Relaxed structures: CaMo6Te6

One point defect at a time was put into CaMo6Te6: Ca-on-Mo antisite (site 1 of 2); Te vacancy (site 1 of 2). The perfect cell has 26 atoms. Its lattice was held, and the atoms relaxed.

A neutral Ca-on-Mo antisite (site 1 of 2) in CaMo6Te6 (P-6), 26-atom cell, relaxed in r2SCAN:
26
Lattice="9.2353 0 0 -4.6176 7.998 0 0 0 9.1784" pbc="T T T"
Te 5.689 0.52 0
Te 2.086 2.996 0
Ca -0.958 3.076 0
Te 6.006 4.842 0
Mo 1.338 5.712 0
Mo -0.936 6.482 0
Ca 4.772 7.693 0
Mo -1.424 5.044 2.35
Te 3.182 6.053 2.287
Mo 0.469 6.847 2.315
Te -2.155 7.86 2.301
Mo 0.998 4.252 2.351
Te -0.946 2.113 2.63
Te 5.535 0.515 4.589
Te 2.278 3.085 4.589
Mo -0.412 3.948 4.589
Te 6.076 4.685 4.589
Mo 1.517 5.778 4.589
Mo -1.041 6.522 4.589
Ca 4.741 7.772 4.589
Te -0.946 2.113 6.548
Mo 0.998 4.252 6.827
Mo -1.424 5.044 6.829
Te 3.182 6.053 6.891
Mo 0.469 6.847 6.863
Te -2.155 7.86 6.878

A neutral Ca-on-Mo antisite (site 1 of 2) in CaMo6Te6 (P-6), 26-atom cell, relaxed in PBEsol:
26
Lattice="8.9827 0 0 -4.4914 7.7793 0 0 0 9.1186" pbc="T T T"
Te 5.547 0.562 0
Te 2.096 2.867 0
Ca -0.913 3.024 0
Te 5.772 4.713 0
Mo 1.347 5.561 0
Mo -0.942 6.33 0
Ca 4.609 7.563 0
Mo 0.999 4.099 2.33
Mo -1.427 4.889 2.328
Te 3.149 5.862 2.27
Mo 0.472 6.691 2.297
Te -2.107 7.689 2.287
Te -0.962 2.018 2.589
Te 5.394 0.552 4.559
Te 2.253 2.936 4.559
Mo -0.41 3.79 4.559
Te 5.855 4.515 4.559
Mo 1.515 5.62 4.559
Mo -1.045 6.36 4.559
Ca -4.376 7.579 4.559
Te -0.962 2.018 6.529
Mo 0.999 4.099 6.788
Mo -1.427 4.889 6.79
Te 3.149 5.862 6.849
Mo 0.472 6.691 6.822
Te -2.107 7.689 6.832

A neutral Te vacancy (site 1 of 2) in CaMo6Te6 (P-6), 26-atom cell, relaxed in r2SCAN:
25
Lattice="9.2353 0 0 -4.6176 7.998 0 0 0 9.1784" pbc="T T T"
Te 5.532 0.499 0
Mo -0.405 3.977 0
Te 6.025 4.696 0
Mo 1.401 5.681 0
Mo -1.08 6.502 0
Ca 4.537 7.853 0
Te -0.909 2.215 2.232
Mo 1.03 4.231 2.296
Mo -1.486 5.011 2.283
Te 3.191 5.968 2.255
Mo 0.448 6.798 2.288
Te -2.218 7.774 2.324
Te 5.643 0.437 4.589
Te 2.223 2.95 4.589
Mo -0.415 3.86 4.589
Te 6.081 4.593 4.589
Mo 1.497 5.657 4.589
Mo -1.014 6.431 4.589
Ca 4.543 7.938 4.589
Te -0.909 2.215 6.946
Mo 1.03 4.231 6.883
Mo -1.486 5.011 6.896
Te 3.191 5.968 6.923
Mo 0.448 6.798 6.89
Te -2.218 7.774 6.855

A neutral Te vacancy (site 1 of 2) in CaMo6Te6 (P-6), 26-atom cell, relaxed in PBEsol:
25
Lattice="8.9827 0 0 -4.4914 7.7793 0 0 0 9.1186" pbc="T T T"
Te 5.416 0.531 0
Mo -0.395 3.809 0
Te 5.812 4.539 0
Mo 1.416 5.514 0
Mo -1.066 6.341 0
Ca 4.403 7.694 0
Te -0.955 2.115 2.238
Te 3.162 5.785 2.244
Mo 1.023 4.071 2.27
Mo -1.483 4.867 2.27
Mo 0.459 6.644 2.277
Te -2.156 7.618 2.294
Te 5.494 0.485 4.559
Te 2.203 2.822 4.559
Mo -0.421 3.712 4.559
Te 5.851 4.471 4.559
Mo 1.499 5.512 4.559
Mo -1.017 6.294 4.559
Ca 4.439 7.724 4.559
Mo 1.023 4.071 6.848
Mo -1.483 4.867 6.849
Mo 0.459 6.644 6.842
Te -2.156 7.618 6.825
Te -0.955 2.115 6.881
Te 3.162 5.785 6.874
